Relaxed structures from a DFT study of CHCHC adsorbed on Si-terminated tetragonal WSi2(112)

They can include metastable forms and reference structures, such as a clean host or a free molecule. Learned potentials proposed many of the starting structures, and made any amorphous part.

A slab (C3H2Si60W24), relaxed in rev-vdW-DF2 with the first 48 atoms held:
89
Lattice="12.8777 0 0 -3.2607 9.6582 0 0 0 25" pbc="T T F"
Si 3.079 3.092 6
Si 9.518 3.092 6
Si -0.154 6.311 6
Si 6.285 6.311 6
Si 3.051 9.531 6
Si 9.49 9.531 6
Si 5.51 2.3 6.67
Si 11.949 2.3 6.67
Si 2.276 5.519 6.67
Si 8.715 5.519 6.67
Si -0.957 8.739 6.67
Si 5.482 8.739 6.67
W 1.479 1.485 7.322
W 7.918 1.485 7.322
W 4.685 4.705 7.322
W 11.124 4.705 7.322
W 1.451 7.924 7.322
W 7.89 7.924 7.322
Si 3.887 0.671 7.973
Si 10.326 0.671 7.973
Si 0.654 3.89 7.973
Si 7.093 3.89 7.973
Si 3.86 7.109 7.973
Si 10.299 7.109 7.973
Si 3.085 3.098 8.643
Si 9.524 3.098 8.643
Si -0.148 6.317 8.643
Si 6.29 6.317 8.643
Si 3.057 9.537 8.643
Si 9.496 9.537 8.643
W 5.493 2.283 9.294
W 11.932 2.283 9.294
W 2.26 5.503 9.294
W 8.699 5.503 9.294
W -0.973 8.722 9.294
W 5.465 8.722 9.294
Si 1.462 1.468 9.946
Si 7.901 1.468 9.946
Si 4.668 4.688 9.946
Si 11.107 4.688 9.946
Si 1.435 7.907 9.946
Si 7.874 7.907 9.946
Si 3.893 0.676 10.616
Si 10.332 0.676 10.616
Si 0.66 3.896 10.616
Si 7.099 3.896 10.616
Si 3.866 7.115 10.616
Si 10.304 7.115 10.616
W 3.09 3.087 11.273
W 9.513 3.095 11.274
W -0.149 6.316 11.314
W 6.277 6.313 11.274
W 3.049 9.528 11.279
W 9.482 9.525 11.279
Si 5.504 2.292 11.879
Si 11.948 2.289 11.873
Si 2.27 5.525 11.94
Si 8.709 5.513 11.884
Si -0.96 8.738 11.886
Si 5.477 8.74 11.883
Si 4.686 4.694 12.666
Si 11.077 4.683 12.744
Si 1.429 1.495 12.751
Si 7.891 1.465 12.751
Si 1.436 7.923 12.771
Si 7.847 7.916 12.759
W 0.685 3.907 13.11
W 3.909 0.713 13.184
W 10.359 0.714 13.21
W 7.114 3.928 13.189
W 3.881 7.137 13.199
W 10.307 7.141 13.183
Si 3.046 3.077 13.898
Si 9.457 3.087 13.872
Si 6.214 6.304 13.892
Si -0.275 6.4 13.93
Si 3.024 9.521 13.894
Si 9.43 9.565 13.904
Si 5.559 2.336 14.384
Si 8.588 5.76 14.397
Si 5.467 8.862 14.371
Si -1.12 9.009 14.388
Si 11.836 2.679 14.503
Si 2.457 5.381 14.52
C 0.631 5.118 14.976
C -0.798 3.457 16.196
C -0.035 4.585 16.186
H 11.58 3.15 17.12
H 0.068 5.167 17.113

A slab (C3H2Si60W24), relaxed in rev-vdW-DF2 with the first 48 atoms held:
89
Lattice="12.8777 0 0 -3.2607 9.6582 0 0 0 25" pbc="T T F"
Si 3.079 3.092 6
Si 9.518 3.092 6
Si -0.154 6.311 6
Si 6.285 6.311 6
Si 3.051 9.531 6
Si 9.49 9.531 6
Si 5.51 2.3 6.67
Si 11.949 2.3 6.67
Si 2.276 5.519 6.67
Si 8.715 5.519 6.67
Si -0.957 8.739 6.67
Si 5.482 8.739 6.67
W 1.479 1.485 7.322
W 7.918 1.485 7.322
W 4.685 4.705 7.322
W 11.124 4.705 7.322
W 1.451 7.924 7.322
W 7.89 7.924 7.322
Si 3.887 0.671 7.973
Si 10.326 0.671 7.973
Si 0.654 3.89 7.973
Si 7.093 3.89 7.973
Si 3.86 7.109 7.973
Si 10.299 7.109 7.973
Si 3.085 3.098 8.643
Si 9.524 3.098 8.643
Si -0.148 6.317 8.643
Si 6.29 6.317 8.643
Si 3.057 9.537 8.643
Si 9.496 9.537 8.643
W 5.493 2.283 9.294
W 11.932 2.283 9.294
W 2.26 5.503 9.294
W 8.699 5.503 9.294
W -0.973 8.722 9.294
W 5.465 8.722 9.294
Si 1.462 1.468 9.946
Si 7.901 1.468 9.946
Si 4.668 4.688 9.946
Si 11.107 4.688 9.946
Si 1.435 7.907 9.946
Si 7.874 7.907 9.946
Si 3.893 0.676 10.616
Si 10.332 0.676 10.616
Si 0.66 3.896 10.616
Si 7.099 3.896 10.616
Si 3.866 7.115 10.616
Si 10.304 7.115 10.616
W 3.076 3.093 11.278
W 9.512 3.091 11.278
W -0.165 6.308 11.311
W 6.295 6.309 11.274
W 3.047 9.534 11.283
W 9.488 9.536 11.286
Si 5.502 2.29 11.877
Si 11.935 2.303 11.887
Si 2.276 5.52 11.896
Si 8.723 5.5 11.891
Si -0.978 8.717 11.943
Si 5.49 8.73 11.88
Si 1.459 1.505 12.654
Si 7.894 1.469 12.749
Si 4.671 4.685 12.689
Si 1.448 7.944 12.72
Si 7.863 7.928 12.705
Si 11.087 4.697 12.751
W 3.898 0.715 13.191
W 10.38 0.691 13.197
W 0.688 3.907 13.177
W 7.111 3.899 13.183
W 10.283 7.131 13.248
W 3.902 7.152 13.157
Si 3.039 3.073 13.896
Si 9.482 3.118 13.89
Si 0.239 6.283 13.949
Si 6.15 6.353 13.867
Si 2.988 9.527 13.908
Si 9.491 9.551 13.898
Si 5.496 2.406 14.365
Si 11.855 2.498 14.403
Si 8.316 5.768 14.415
Si 5.343 9.011 14.392
Si 2.539 5.44 14.456
Si -1.08 9.049 14.555
C -1.026 7.216 14.969
C -2.072 6.34 15.37
H 11.029 5.27 15.468
C 9.439 6.767 15.451
H 9.139 7.69 15.958
